Relaxed structures from a DFT study of gaseous SnH2(NCMe); name: (acetonitrile)dihydridotin

They can include metastable forms and fragments. An ion may have rearranged or come apart. Learned potentials proposed many of the starting structures.

The neutral form of SnH2(NCMe) (2 C, 5 H, 1 N and 1 Sn atoms, singlet), relaxed in ωB97X-D3(BJ):
9
pbc="F F F"
Sn 2.759 0.219 1.245
H 1.981 1.502 2.176
H 3.037 1.287 -0.134
C -1.74 -0.595 -0.743
C -0.43 -0.324 -0.166
N 0.597 -0.102 0.285
H -1.923 -1.671 -0.749
H -2.508 -0.099 -0.149
H -1.772 -0.216 -1.765

The cation of SnH2(NCMe) (2 C, 5 H, 1 N and 1 Sn atoms, charge +1, doublet), relaxed in ωB97X-D3(BJ):
9
pbc="F F F"
Sn 2.547 0.406 1.129
H 2.011 1.387 2.412
H 3.229 1.15 -0.24
C -1.74 -0.608 -0.742
C -0.446 -0.267 -0.181
N 0.574 0.007 0.26
H -1.868 -1.692 -0.713
H -2.522 -0.127 -0.151
H -1.785 -0.256 -1.774

The anion of SnH2(NCMe) (2 C, 5 H, 1 N and 1 Sn atoms, charge -1, doublet), relaxed in ωB97X-D3(BJ):
9
pbc="F F F"
Sn 0.183 3.168 0.562
H 0.929 2.161 -0.734
H 0.1 1.744 1.662
C -0.182 -0.751 -0.023
C -0.24 -2.04 -0.71
N -0.288 -3.058 -1.243
H 0.318 0.008 -0.629
H -1.186 -0.391 0.198
H 0.365 -0.843 0.915

The neutral form of SnH(NCMe) (2 C, 4 H, 1 N and 1 Sn atoms, doublet), relaxed in ωB97X-D3(BJ):
8
pbc="F F F"
Sn 1.101 0.681 3.129
H -0.482 1.467 3.217
C -0.224 -0.478 -1.522
C 0.136 -0.127 -0.154
N 0.413 0.152 0.921
H 0.471 -0.004 -2.216
H -0.178 -1.56 -1.646
H -1.237 -0.131 -1.73

The cation of SnH(NCMe) (2 C, 4 H, 1 N and 1 Sn atoms, charge +1, singlet), relaxed in ωB97X-D3(BJ):
8
pbc="F F F"
Sn 1.155 0.629 3.021
H -0.397 1.412 3.214
C -0.262 -0.455 -1.502
C 0.134 -0.118 -0.147
N 0.442 0.15 0.924
H 0.424 0.024 -2.203
H -0.217 -1.539 -1.628
H -1.279 -0.103 -1.678

The anion of SnH(NCMe) (2 C, 4 H, 1 N and 1 Sn atoms, charge -1, triplet), relaxed in ωB97X-D3(BJ):
8
pbc="F F F"
Sn -1.612 1.841 2.366
H 0.146 1.443 2.207
C -0.043 -0.29 -0.468
C 0.829 -1.063 -1.351
N 1.51 -1.673 -2.049
H -0.542 0.503 -1.025
H -0.804 -0.933 -0.027
H 0.517 0.173 0.346
